Relaxed surfaces of SbTe (P-3m1)

Miller indices refer to the conventional cell with roughly a = 4.3 Å, c = 24.9 Å. A slab's termination, or an adsorbate's site, needn't be the most stable one. Unless it was free, the lattice is the bulk crystal's, which may come from another functional.

A (0001) slab with O added as an adsorbate (OSb18Te18), relaxed in RPBE with the first 30 atoms held:
37
Lattice="0 7.5115 0 -6.5051 3.7557 0 0 0 35.4234" pbc="T T F"
Te -4.337 2.504 2.453
Te 0 2.504 2.453
Te -2.168 6.26 2.453
Sb 0 0 4.169
Sb -2.168 3.756 4.169
Sb -4.337 7.511 4.169
Te -2.168 1.252 6.19
Te -4.337 5.008 6.19
Te 0 5.008 6.19
Sb -4.337 2.504 8.212
Sb 0 2.504 8.212
Sb -2.168 6.26 8.212
Te 0 0 9.927
Te -2.168 3.756 9.927
Te -4.337 7.511 9.927
Sb -2.168 1.252 15.675
Sb -4.337 5.008 15.675
Sb 0 5.008 15.675
Sb -4.337 2.504 17.249
Sb 0 2.504 17.249
Sb -2.168 6.26 17.249
Te 0 0 22.997
Te -2.168 3.756 22.997
Te -4.337 7.511 22.997
Sb -2.168 1.252 24.711
Sb -4.337 5.008 24.711
Sb 0 5.008 24.711
Te -4.337 2.504 26.733
Te 0 2.504 26.733
Te -2.168 6.26 26.733
Sb -2.211 3.798 28.705
Sb -4.394 7.528 28.706
Sb -6.443 3.722 28.997
Te -4.226 5.027 30.494
Te -6.465 8.661 30.495
O -1.03 0.606 30.642
Te -2.748 1.586 30.745

A (0001) slab with O added as an adsorbate (OSb18Te18), relaxed in RPBE with the first 30 atoms held:
37
Lattice="0 7.5115 0 -6.5051 3.7557 0 0 0 35.4234" pbc="T T F"
Te -4.337 2.504 2.453
Te 0 2.504 2.453
Te -2.168 6.26 2.453
Sb 0 0 4.169
Sb -2.168 3.756 4.169
Sb -4.337 7.511 4.169
Te -2.168 1.252 6.19
Te -4.337 5.008 6.19
Te 0 5.008 6.19
Sb -4.337 2.504 8.212
Sb 0 2.504 8.212
Sb -2.168 6.26 8.212
Te 0 0 9.927
Te -2.168 3.756 9.927
Te -4.337 7.511 9.927
Sb -2.168 1.252 15.675
Sb -4.337 5.008 15.675
Sb 0 5.008 15.675
Sb -4.337 2.504 17.249
Sb 0 2.504 17.249
Sb -2.168 6.26 17.249
Te 0 0 22.997
Te -2.168 3.756 22.997
Te -4.337 7.511 22.997
Sb -2.168 1.252 24.711
Sb -4.337 5.008 24.711
Sb 0 5.008 24.711
Te -4.337 2.504 26.733
Te 0 2.504 26.733
Te -2.168 6.26 26.733
O -5.425 5.658 28.328
Sb -1.968 3.65 28.954
Sb -6.127 3.687 29.199
Sb -4.072 7.24 29.187
Te -6.343 8.509 30.742
Te -1.848 1.262 30.752
Te -3.972 4.815 30.95

A (0001) slab with O added as an adsorbate (OSb18Te18), relaxed in RPBE with the first 30 atoms held:
37
Lattice="0 7.5115 0 -6.5051 3.7557 0 0 0 35.4234" pbc="T T F"
Te -4.337 2.504 2.453
Te 0 2.504 2.453
Te -2.168 6.26 2.453
Sb 0 0 4.169
Sb -2.168 3.756 4.169
Sb -4.337 7.511 4.169
Te -2.168 1.252 6.19
Te -4.337 5.008 6.19
Te 0 5.008 6.19
Sb -4.337 2.504 8.212
Sb 0 2.504 8.212
Sb -2.168 6.26 8.212
Te 0 0 9.927
Te -2.168 3.756 9.927
Te -4.337 7.511 9.927
Sb -2.168 1.252 15.675
Sb -4.337 5.008 15.675
Sb 0 5.008 15.675
Sb -4.337 2.504 17.249
Sb 0 2.504 17.249
Sb -2.168 6.26 17.249
Te 0 0 22.997
Te -2.168 3.756 22.997
Te -4.337 7.511 22.997
Sb -2.168 1.252 24.711
Sb -4.337 5.008 24.711
Sb 0 5.008 24.711
Te -4.337 2.504 26.733
Te 0 2.504 26.733
Te -2.168 6.26 26.733
Sb -4.121 7.387 28.531
Sb -2.112 3.655 28.98
Sb -6.39 3.757 28.976
Te -4.245 5.021 30.546
Te -2.134 8.675 30.547
Te -0.409 5.244 30.988
O -1.874 6.094 31.823
